Relaxed structures: Nb(110) on HfO2(111) (baddeleyite structure)

The metal film is strained to fit the substrate, and the learned potential PET-MAD placed it. DFT then relaxed the substrate's upper half and the film's two nearest planes, with the rest of the film rigid.

The substrate's slab alone (24 Hf and 48 O atoms), relaxed in r2SCAN+rVV10:
72
Lattice="7.2666 0 0 1.0642 13.4038 0 0 0 27.6737" pbc="T T F"
O 3.306 3.54 5.5
O 7.472 10.242 5.5
O 6.205 2.864 5.762
O 1.013 5.406 5.832
O 3.104 9.566 5.762
O 5.178 12.108 5.832
O 4.812 6.222 6.024
O 1.711 12.924 6.024
Hf 2.962 5.239 6.432
Hf 7.127 11.941 6.432
Hf 6.527 4.831 6.505
Hf 3.426 11.533 6.505
Hf 4.325 2.302 6.684
Hf 1.224 9.004 6.684
Hf 0.366 1.568 6.77
Hf 4.532 8.27 6.77
O 5.73 0.674 7.08
O 2.629 7.376 7.08
O 2.417 1.566 7.152
O 6.583 8.268 7.152
O 4.611 4.088 7.614
O 1.51 10.79 7.614
O 0.294 3.426 7.744
O 4.459 10.128 7.744
O 6.773 5.786 8.302
O 3.672 12.488 8.302
O 2.439 5.121 8.471
O 6.604 11.823 8.471
O 0.431 0.906 8.705
O 4.596 7.608 8.705
O 4.34 1.839 8.887
O 1.239 8.54 8.887
Hf 5.83 0.379 9.336
Hf 2.438 0.87 9.251
Hf 2.729 7.081 9.336
Hf 6.603 7.572 9.251
Hf 0.58 4.411 9.484
Hf 4.746 11.113 9.484
Hf 3.976 3.911 9.625
Hf 0.875 10.613 9.625
O 2.12 2.938 9.939
O 6.285 9.639 9.939
O 5.99 3.876 10.133
O 2.889 10.578 10.133
O 0.872 6.367 10.354
O 5.037 13.069 10.354
O 3.803 5.709 10.532
O 7.969 12.411 10.532
O 6.12 1.36 11.09
O 3.019 8.062 11.09
O 1.801 0.697 11.213
O 5.966 7.399 11.213
O 4.008 3.23 11.7
O 0.701 4.105 11.739
O 0.907 9.932 11.7
O 4.866 10.807 11.739
Hf 2.099 2.476 12.145
Hf 6.066 3.216 12.067
Hf 6.264 9.178 12.145
Hf 2.965 9.918 12.067
Hf 4.056 6.659 12.323
Hf 8.222 13.361 12.323
Hf 7.627 6.244 12.393
Hf 4.526 12.946 12.393
O 5.784 5.262 12.806
O 2.682 11.964 12.806
O 2.307 6.079 13.001
O 6.473 12.781 13.001
O 0.22 1.923 13.073
O 4.385 8.624 13.073
O 3.118 1.24 13.326
O 7.283 7.942 13.326

The strained film alone (52 Nb atoms), relaxed in r2SCAN+rVV10:
52
Lattice="7.2666 0 0 1.0642 13.4038 0 0 0 27.6737" pbc="T T F"
Nb 3.51 0.007 15.301
Nb 0.797 1.038 15.301
Nb 5.351 2.069 15.301
Nb 2.638 3.101 15.301
Nb 7.191 4.132 15.301
Nb 4.478 5.163 15.301
Nb 1.765 6.194 15.301
Nb 6.319 7.225 15.301
Nb 3.606 8.256 15.301
Nb 0.893 9.287 15.301
Nb 5.447 10.318 15.301
Nb 2.733 11.349 15.301
Nb 7.287 12.38 15.301
Nb 5.787 0.522 17.584
Nb 3.074 1.553 17.584
Nb 0.361 2.584 17.584
Nb 4.914 3.616 17.584
Nb 2.201 4.647 17.584
Nb 6.755 5.678 17.584
Nb 4.042 6.709 17.584
Nb 1.329 7.74 17.584
Nb 5.883 8.771 17.584
Nb 3.17 9.802 17.584
Nb 7.723 10.833 17.584
Nb 5.01 11.864 17.584
Nb 2.297 12.895 17.584
Nb 3.511 0.007 19.945
Nb 0.798 1.038 19.945
Nb 5.352 2.07 19.945
Nb 2.639 3.101 19.945
Nb 7.193 4.132 19.945
Nb 4.479 5.163 19.945
Nb 1.766 6.194 19.945
Nb 6.32 7.225 19.945
Nb 3.607 8.256 19.945
Nb 0.894 9.287 19.945
Nb 5.448 10.318 19.945
Nb 2.735 11.349 19.945
Nb 7.288 12.38 19.945
Nb 5.788 0.523 22.276
Nb 3.075 1.554 22.276
Nb 0.362 2.585 22.276
Nb 4.916 3.616 22.276
Nb 2.203 4.647 22.276
Nb 6.756 5.678 22.276
Nb 4.043 6.709 22.276
Nb 1.33 7.74 22.276
Nb 5.884 8.771 22.276
Nb 3.171 9.803 22.276
Nb 7.725 10.834 22.276
Nb 5.012 11.865 22.276
Nb 2.299 12.896 22.276
